Relaxed structures from a DFT study of one triplet O2 molecule in amorphous SiOCN with 11% H (modelled as Si40O40N18C10H14)

They can include metastable forms, forms that only their symmetry keeps from distorting, and reference structures, such as a clean host or a free molecule. Many lattices were held, and may come from another functional. Learned potentials proposed many of the starting structures, and made any amorphous part.

A cell of the film with one added O2 (10 C, 14 H, 18 N, 42 O and 40 Si atoms, net moment 2 μB), relaxed in r2SCAN+rVV10:
124
Lattice="11.5815 -0.0167 -0.0418 -0.0167 11.3919 0.1708 -0.0417 0.1703 11.4235" pbc="T T T"
Si 0.809 3.099 0.292
Si 3.914 7.582 0.267
Si 6.084 5.613 0.422
O 5.469 7.102 0.441
Si 4.009 10.451 0.648
N 6.769 2.424 0.73
O 5.383 11.366 0.75
Si 5.279 1.578 0.946
N 1.99 2.109 1.044
Si 11.055 5.59 0.997
O 0.933 6.283 1.013
N 11.378 3.902 1.342
N 3.001 4.666 1.698
N 3.095 7.478 1.775
O 8.843 3.641 1.941
Si 7.239 3.539 2.021
N 6.432 5.077 1.999
Si 2.101 6.106 2.175
Si 2.868 2.977 2.296
N 10.304 6.415 2.288
H 9.284 6.452 2.302
N 3.701 10.142 2.298
H 6.197 8.216 2.403
O 0.475 9.319 2.378
H 11.099 1.093 2.544
Si 10.305 3.28 2.56
O 11.047 9.95 2.588
C 4.41 1.795 2.722
Si 3.813 8.501 2.91
Si 3.651 0.091 3.245
N 10.536 1.688 3.154
C 5.531 7.846 3.195
Si 6.007 6.01 3.41
O 6.928 2.974 3.497
O 1.956 3.176 3.635
O 10.464 4.279 3.824
Si 10.952 5.841 3.779
O 2.16 0.384 3.889
C 1.303 5.969 3.91
O 4.9 5.013 4.129
H 5.938 8.304 4.108
Si 5.738 2.178 4.249
H 7.915 7.185 4.342
N 2.868 8.47 4.305
O 6.435 0.747 4.581
H 8.116 5.438 4.585
C 7.392 6.258 4.596
Si 10.245 0.927 4.676
O 4.328 10.752 4.742
Si 1.723 4.315 4.792
O 8.949 11.318 4.872
O 10.212 6.486 5.057
Si 1.798 7.386 5.051
O -0.002 0.175 5.256
Si 1.598 0.138 5.407
Si 3.501 9.554 5.452
H 11.058 3.604 5.574
O 0.465 8.158 5.588
O 3.06 4.305 5.718
Si 4.639 4.55 5.681
Si 7.506 11.364 5.67
N 5.466 2.971 5.841
O 9.818 1.956 5.853
N 7.191 9.711 5.905
C 0.45 3.851 6.017
H 6.204 9.463 6.002
Si 10.743 7.471 6.244
O 2.175 10.128 6.168
O 4.575 8.736 6.335
H 0.868 2.911 6.413
Si 6.805 6.248 6.351
O 2.597 6.991 6.438
O 2.216 1.116 6.564
N 5.098 5.989 6.604
O 9.627 8.594 6.567
O 7.393 4.818 6.817
Si 4.078 7.317 7.06
Si 8.112 8.864 7.071
C 7.493 0.856 7.2
Si 9.226 1.711 7.349
O 7.314 7.463 7.3
Si 5.96 2.091 7.377
Si 0.306 4.795 7.578
C 11.09 6.432 7.713
O 4.576 1.328 7.801
O 8.98 3.182 7.883
Si 3.013 0.857 7.997
O 1.849 4.936 8.08
Si 7.792 4.188 8.224
H 10.113 6.279 8.184
O 10.499 1.192 8.333
H 0.127 6.993 8.483
O 8.216 9.735 8.455
N 4.09 7.972 8.637
O 11.37 3.664 8.651
O 3.207 10.693 8.679
O 3.909 3.855 8.8
Si 7.239 11.011 8.84
C 6.521 3.102 9.034
O 8.534 5.399 9.003
O 5.752 10.318 9.045
Si 2.311 3.758 9.073
C 1.953 1.89 9.179
Si 0.039 2.132 9.173
H 3.687 7.332 9.325
Si 4.291 9.585 9.267
Si 4.997 3.518 9.954
H 8.991 0.431 10.144
C 7.896 0.531 10.219
Si 7.524 2.359 10.545
Si 8.799 5.086 10.557
O 8.764 3.45 10.693
N 1.891 4.22 10.686
O 11.406 2.249 10.754
O 3.05 6.628 10.85
Si 2.698 1.657 10.964
N 4.31 2.265 10.973
N 4.894 4.838 11.017
O 10.159 5.8 11.044
N 4.036 9.298 10.993
O 7.52 5.786 11.217
H 7.591 11.364 11.29
Si 3.193 5.08 11.415
O 2.75 11.471 11.436

A cell of the film with one added O2 (10 C, 14 H, 18 N, 42 O and 40 Si atoms, net moment 2 μB), relaxed in r2SCAN+rVV10:
124
Lattice="11.5815 -0.0167 -0.0418 -0.0167 11.3919 0.1708 -0.0417 0.1703 11.4235" pbc="T T T"
Si 0.797 3.105 0.277
Si 3.902 7.586 0.252
Si 6.073 5.616 0.41
O 5.456 7.104 0.429
Si 3.996 10.456 0.633
N 6.757 2.427 0.715
O 5.37 11.37 0.736
Si 5.266 1.583 0.932
N 1.977 2.114 1.031
Si 11.044 5.597 0.981
O 0.922 6.289 0.997
N 11.369 3.909 1.329
O 0.351 9.66 1.485
N 2.991 4.672 1.682
N 3.08 7.485 1.759
O 8.834 3.624 1.933
Si 7.229 3.539 2.008
N 6.422 5.077 1.986
Si 2.089 6.111 2.16
Si 2.857 2.984 2.281
N 10.293 6.425 2.268
H 9.273 6.469 2.282
N 3.684 10.147 2.283
H 6.185 8.219 2.388
Si 10.3 3.283 2.548
H 11.243 1.161 2.602
C 4.397 1.801 2.708
O 0.151 9.579 2.692
Si 3.8 8.507 2.895
N 10.559 1.693 3.146
Si 3.638 0.096 3.231
C 5.518 7.849 3.18
Si 5.995 6.012 3.394
O 6.914 2.977 3.484
O 1.943 3.184 3.618
O 10.448 4.291 3.807
Si 10.938 5.853 3.762
O 2.149 0.394 3.879
C 1.291 5.977 3.894
O 4.887 5.017 4.114
H 5.924 8.306 4.093
Si 5.723 2.182 4.236
H 7.903 7.188 4.324
N 2.855 8.476 4.289
O 6.417 0.751 4.569
H 8.106 5.441 4.566
C 7.382 6.261 4.578
Si 10.238 0.93 4.661
O 4.316 10.756 4.725
Si 1.71 4.323 4.776
O 8.932 11.335 4.846
O 10.2 6.499 5.039
Si 1.787 7.391 5.038
O -0.014 0.169 5.241
Si 1.586 0.139 5.395
Si 3.492 9.557 5.436
H 11.045 3.611 5.555
O 0.459 8.161 5.587
O 3.047 4.31 5.702
Si 4.626 4.555 5.666
Si 7.494 11.371 5.652
O 9.811 1.956 5.843
N 5.452 2.976 5.827
N 7.184 9.718 5.885
C 0.436 3.857 6
H 6.197 9.468 5.98
Si 10.732 7.476 6.232
O 2.168 10.131 6.155
Si 6.795 6.251 6.334
O 4.567 8.74 6.318
H 0.853 2.915 6.394
O 2.591 6.993 6.421
O 2.199 1.119 6.552
N 5.089 5.993 6.59
O 9.619 8.603 6.554
O 7.384 4.822 6.801
Si 4.071 7.321 7.044
Si 8.102 8.87 7.053
C 7.482 0.861 7.185
Si 9.215 1.714 7.337
O 7.304 7.469 7.277
Si 5.947 2.095 7.363
Si 0.292 4.798 7.562
C 11.072 6.433 7.698
O 4.562 1.332 7.785
O 8.968 3.186 7.87
Si 2.999 0.86 7.984
O 1.834 4.94 8.065
Si 7.778 4.191 8.209
H 10.094 6.276 8.167
O 10.486 1.195 8.322
O 8.203 9.739 8.438
H 0.105 6.993 8.472
O 11.358 3.667 8.635
N 4.08 7.977 8.622
O 3.194 10.697 8.666
O 3.896 3.86 8.786
Si 7.227 11.016 8.824
C 6.508 3.105 9.018
O 8.516 5.404 8.99
O 5.739 10.324 9.029
Si 2.298 3.763 9.058
C 1.94 1.895 9.165
Si 0.026 2.136 9.159
H 3.675 7.337 9.308
Si 4.279 9.59 9.252
Si 4.985 3.522 9.939
H 8.978 0.432 10.134
C 7.882 0.534 10.204
Si 7.511 2.363 10.531
Si 8.788 5.09 10.543
O 11.393 2.257 10.74
O 8.751 3.454 10.679
N 1.88 4.226 10.671
O 3.04 6.633 10.834
Si 2.685 1.662 10.949
N 4.297 2.27 10.96
N 4.884 4.842 11.002
O 10.15 5.801 11.027
N 4.025 9.302 10.979
O 7.513 5.791 11.21
H 7.573 11.369 11.274
Si 3.183 5.085 11.399
O 2.738 11.476 11.419

A cell of the film with one added O2 (10 C, 14 H, 18 N, 42 O and 40 Si atoms, net moment 2 μB), relaxed in r2SCAN+rVV10:
124
Lattice="11.5815 -0.0167 -0.0418 -0.0167 11.3919 0.1708 -0.0417 0.1703 11.4235" pbc="T T T"
Si 0.808 3.095 0.303
Si 3.911 7.578 0.277
Si 6.081 5.608 0.436
O 5.466 7.097 0.453
N 6.768 2.419 0.742
Si 4.008 10.447 0.659
O 5.383 11.361 0.763
Si 5.277 1.573 0.958
Si 11.054 5.586 1.007
O 0.932 6.275 1.021
N 1.989 2.106 1.056
N 11.376 3.898 1.353
N 3 4.663 1.708
N 3.087 7.476 1.783
Si 7.237 3.535 2.033
O 8.84 3.634 1.952
N 6.425 5.07 2.013
O 9.374 10.047 2.067
Si 2.097 6.101 2.184
Si 2.868 2.974 2.307
N 10.305 6.412 2.298
H 9.287 6.467 2.309
N 3.696 10.139 2.307
H 6.176 8.201 2.404
O 8.579 9.247 2.542
H 11.127 1.099 2.569
Si 10.303 3.275 2.57
C 4.408 1.792 2.733
Si 3.803 8.498 2.92
N 10.538 1.683 3.167
C 5.519 7.838 3.206
Si 3.649 0.087 3.256
Si 5.999 6.004 3.421
O 6.927 2.969 3.509
O 1.955 3.174 3.645
O 10.46 4.274 3.834
Si 10.948 5.837 3.789
O 2.16 0.384 3.903
C 1.3 5.964 3.92
O 4.894 5.005 4.141
H 5.936 8.302 4.11
Si 5.735 2.174 4.261
H 7.908 7.181 4.349
N 2.853 8.472 4.312
O 6.431 0.743 4.592
H 8.111 5.434 4.592
C 7.386 6.254 4.604
Si 10.243 0.928 4.691
Si 1.721 4.312 4.803
O 4.325 10.746 4.751
O 8.946 11.321 4.889
O 10.207 6.479 5.067
Si 1.792 7.382 5.061
O -0.005 0.17 5.264
Si 1.596 0.135 5.419
Si 3.495 9.549 5.46
H 11.054 3.604 5.585
O 0.46 8.151 5.604
O 3.056 4.299 5.732
Si 4.635 4.544 5.693
Si 7.501 11.362 5.683
O 9.818 1.956 5.869
N 5.463 2.967 5.853
N 7.189 9.709 5.912
C 0.447 3.849 6.028
H 6.201 9.458 6.002
O 2.172 10.126 6.181
Si 10.737 7.464 6.256
O 4.57 8.729 6.339
H 0.862 2.907 6.423
Si 6.801 6.243 6.36
O 2.595 6.985 6.445
O 2.211 1.113 6.577
N 5.094 5.983 6.615
O 9.622 8.589 6.574
O 7.392 4.816 6.828
Si 4.076 7.312 7.068
Si 8.108 8.861 7.078
C 7.491 0.854 7.212
O 7.308 7.461 7.305
Si 9.223 1.709 7.363
Si 5.957 2.087 7.389
Si 0.303 4.79 7.589
C 11.084 6.426 7.725
O 4.572 1.324 7.812
O 8.978 3.181 7.897
Si 3.009 0.853 8.009
O 1.845 4.933 8.092
Si 7.787 4.186 8.236
H 10.107 6.272 8.198
O 10.495 1.188 8.347
H 0.121 6.988 8.494
O 8.213 9.731 8.462
N 4.088 7.969 8.645
O 11.368 3.659 8.662
O 3.204 10.689 8.69
O 3.906 3.851 8.811
Si 7.237 11.008 8.85
C 6.518 3.097 9.045
O 8.524 5.398 9.018
Si 2.308 3.754 9.084
O 5.75 10.315 9.054
C 1.95 1.887 9.191
Si 0.036 2.128 9.185
H 3.686 7.328 9.333
Si 4.288 9.582 9.277
Si 4.995 3.513 9.965
H 8.986 0.417 10.17
C 7.891 0.525 10.232
Si 7.522 2.354 10.557
Si 8.797 5.081 10.571
O 8.762 3.445 10.703
N 1.889 4.216 10.697
O 11.404 2.246 10.766
O 3.049 6.624 10.858
Si 2.697 1.653 10.975
N 4.309 2.26 10.985
N 4.892 4.834 11.027
N 4.036 9.294 11.003
O 10.158 5.795 11.054
O 7.521 5.779 11.239
H 7.571 11.362 11.3
Si 3.192 5.077 11.425
O 2.751 11.467 11.445

A cell of the film with one added O2 (10 C, 14 H, 18 N, 42 O and 40 Si atoms, net moment 2 μB), relaxed in r2SCAN+rVV10:
124
Lattice="11.5815 -0.0167 -0.0418 -0.0167 11.3919 0.1708 -0.0417 0.1703 11.4235" pbc="T T T"
Si 0.789 3.095 0.248
Si 3.893 7.578 0.223
Si 6.063 5.607 0.384
O 5.448 7.096 0.4
Si 3.989 10.448 0.605
N 6.75 2.42 0.688
O 5.363 11.362 0.709
Si 5.258 1.575 0.903
N 1.97 2.106 1.001
Si 11.035 5.586 0.954
O 0.913 6.276 0.968
N 11.357 3.898 1.299
N 2.982 4.663 1.654
N 3.07 7.476 1.73
O 8.823 3.628 1.901
Si 7.219 3.533 1.981
N 6.408 5.069 1.961
Si 2.079 6.102 2.131
N 10.284 6.412 2.244
Si 2.848 2.974 2.253
H 9.265 6.453 2.257
N 3.676 10.14 2.254
H 6.17 8.21 2.361
H 11.154 1.115 2.532
Si 10.287 3.274 2.518
C 4.388 1.793 2.68
Si 3.786 8.499 2.866
N 10.53 1.681 3.112
Si 3.628 0.088 3.203
C 5.503 7.841 3.154
Si 5.982 6.005 3.368
O 6.907 2.968 3.456
O 1.933 3.174 3.589
Si 10.93 5.837 3.736
O 10.443 4.275 3.781
O 2.139 0.384 3.851
C 1.282 5.965 3.867
O 4.875 5.008 4.088
H 5.911 8.299 4.066
Si 5.715 2.175 4.208
H 7.89 7.183 4.297
N 2.836 8.471 4.259
O 6.408 0.744 4.542
H 8.094 5.437 4.542
Si 10.225 0.925 4.635
C 7.369 6.255 4.552
Si 1.702 4.311 4.749
O 4.305 10.747 4.697
O 8.927 11.319 4.83
O 10.191 6.479 5.014
Si 1.774 7.382 5.009
O 11.557 0.152 5.173
Si 1.576 0.133 5.369
Si 3.477 9.549 5.407
H 11.037 3.598 5.531
Si 4.616 4.545 5.64
O 0.443 8.151 5.554
Si 7.484 11.364 5.627
O 3.037 4.298 5.677
O 9.797 1.956 5.809
N 5.445 2.969 5.799
N 7.169 9.713 5.86
C 0.429 3.845 5.974
H 6.181 9.463 5.954
O 2.155 10.125 6.129
Si 10.719 7.463 6.203
Si 6.781 6.246 6.307
O 4.553 8.73 6.287
H 0.847 2.905 6.369
O 2.577 6.986 6.393
O 2.193 1.112 6.525
O 9.601 8.586 6.516
N 5.075 5.985 6.563
O 7.372 4.819 6.776
Si 4.056 7.314 7.016
Si 8.09 8.864 7.023
C 7.474 0.856 7.157
Si 9.204 1.713 7.305
Si 5.94 2.089 7.335
O 7.286 7.467 7.25
Si 0.283 4.788 7.534
C 11.058 6.42 7.669
O 4.556 1.326 7.758
O 8.96 3.186 7.838
Si 2.994 0.854 7.955
O 1.826 4.933 8.037
H 10.078 6.26 8.131
Si 7.768 4.188 8.182
O 10.475 1.193 8.289
H 0.087 6.978 8.448
O 8.203 9.735 8.407
O 11.35 3.659 8.61
N 4.068 7.97 8.593
O 0.222 9.727 8.614
O 3.193 10.692 8.637
O 3.887 3.853 8.757
Si 7.224 11.009 8.795
C 6.5 3.098 8.991
Si 2.289 3.755 9.03
O 8.503 5.4 8.967
O 5.738 10.312 9
C 1.933 1.887 9.136
Si 0.018 2.127 9.131
Si 4.275 9.582 9.224
H 3.665 7.331 9.281
O 0.178 10 9.808
Si 4.976 3.514 9.91
H 8.973 0.424 10.106
C 7.877 0.526 10.176
Si 7.504 2.355 10.502
Si 8.779 5.081 10.518
O 8.745 3.444 10.649
N 1.87 4.217 10.643
O 11.386 2.244 10.712
O 3.03 6.625 10.805
Si 2.678 1.653 10.921
N 4.29 2.261 10.93
N 4.874 4.834 10.974
O 10.14 5.795 10.999
N 4.019 9.294 10.95
O 7.505 5.776 11.192
H 7.567 11.36 11.245
Si 3.173 5.077 11.371
O 2.731 11.467 11.39

A cell of the film with one added O2 (10 C, 14 H, 18 N, 42 O and 40 Si atoms, net moment 2 μB), relaxed in r2SCAN+rVV10:
124
Lattice="11.5815 -0.0167 -0.0418 -0.0167 11.3919 0.1708 -0.0417 0.1703 11.4235" pbc="T T T"
Si 3.891 7.581 0.337
Si 0.786 3.098 0.361
Si 6.062 5.61 0.496
O 5.446 7.099 0.515
Si 3.987 10.45 0.718
N 6.746 2.421 0.801
O 5.361 11.365 0.82
Si 5.255 1.577 1.017
N 1.966 2.108 1.116
Si 11.034 5.591 1.065
O 0.912 6.283 1.081
N 11.357 3.903 1.412
O 0.427 9.762 1.719
N 2.98 4.666 1.767
N 3.07 7.479 1.844
O 8.822 3.622 2.018
Si 7.217 3.533 2.094
N 6.408 5.07 2.072
Si 2.078 6.105 2.244
Si 2.846 2.977 2.366
N 10.282 6.418 2.354
H 9.263 6.464 2.366
N 3.679 10.141 2.368
H 6.173 8.212 2.477
Si 10.288 3.278 2.632
H 11.217 1.148 2.68
C 4.385 1.795 2.793
O 0.016 9.63 2.867
Si 3.788 8.501 2.98
N 10.544 1.688 3.23
Si 3.627 0.091 3.316
C 5.505 7.841 3.268
Si 5.983 6.004 3.48
O 6.904 2.971 3.57
O 1.932 3.178 3.703
Si 10.928 5.846 3.847
O 10.439 4.285 3.892
O 2.136 0.386 3.961
C 1.28 5.97 3.979
O 4.874 5.009 4.2
H 5.91 8.297 4.182
Si 5.712 2.177 4.322
H 7.893 7.178 4.408
N 2.838 8.474 4.372
O 6.407 0.745 4.654
Si 10.226 0.929 4.748
H 8.094 5.432 4.65
C 7.37 6.252 4.662
O 4.303 10.752 4.811
Si 1.7 4.316 4.861
O 8.924 11.328 4.935
O 10.189 6.491 5.124
Si 1.775 7.385 5.123
O 11.557 0.157 5.29
Si 1.576 0.136 5.48
Si 3.477 9.553 5.521
H 11.033 3.606 5.641
O 0.448 8.152 5.676
Si 7.483 11.366 5.739
O 3.036 4.303 5.789
Si 4.615 4.548 5.752
O 9.795 1.957 5.926
N 5.442 2.97 5.913
N 7.173 9.713 5.971
C 0.425 3.851 6.085
H 6.185 9.463 6.063
O 2.153 10.127 6.241
Si 10.719 7.468 6.318
Si 6.785 6.243 6.418
O 4.554 8.734 6.401
H 0.842 2.909 6.479
O 2.582 6.985 6.504
O 2.195 1.115 6.635
O 9.607 8.596 6.638
N 5.079 5.986 6.675
O 7.375 4.816 6.887
Si 4.061 7.316 7.128
Si 8.091 8.865 7.137
C 7.471 0.856 7.27
Si 9.203 1.71 7.421
Si 5.937 2.089 7.449
O 7.292 7.464 7.359
Si 0.281 4.791 7.647
C 11.059 6.425 7.785
O 4.553 1.326 7.873
O 8.958 3.181 7.96
Si 2.99 0.855 8.068
O 1.824 4.934 8.15
Si 7.767 4.187 8.296
H 10.082 6.269 8.255
O 10.476 1.189 8.404
O 8.193 9.734 8.523
H 0.094 6.986 8.557
O 11.348 3.66 8.72
N 4.071 7.971 8.706
O 3.184 10.691 8.75
O 3.885 3.855 8.87
Si 7.217 11.01 8.909
C 6.497 3.099 9.104
Si 2.287 3.757 9.143
O 8.501 5.4 9.078
O 5.73 10.318 9.114
C 1.93 1.889 9.25
Si 0.016 2.129 9.243
Si 4.269 9.584 9.336
H 3.669 7.33 9.393
Si 4.974 3.516 10.024
H 8.968 0.428 10.217
C 7.873 0.529 10.289
Si 7.501 2.357 10.616
Si 8.776 5.085 10.63
O 11.383 2.25 10.824
O 8.74 3.449 10.765
N 1.869 4.219 10.756
O 3.029 6.627 10.919
Si 2.674 1.656 11.034
N 4.286 2.265 11.045
N 4.873 4.837 11.086
O 10.14 5.796 11.111
N 4.015 9.296 11.063
O 7.504 5.785 11.302
H 7.565 11.363 11.359
Si 3.172 5.079 11.484
O 2.729 11.47 11.505
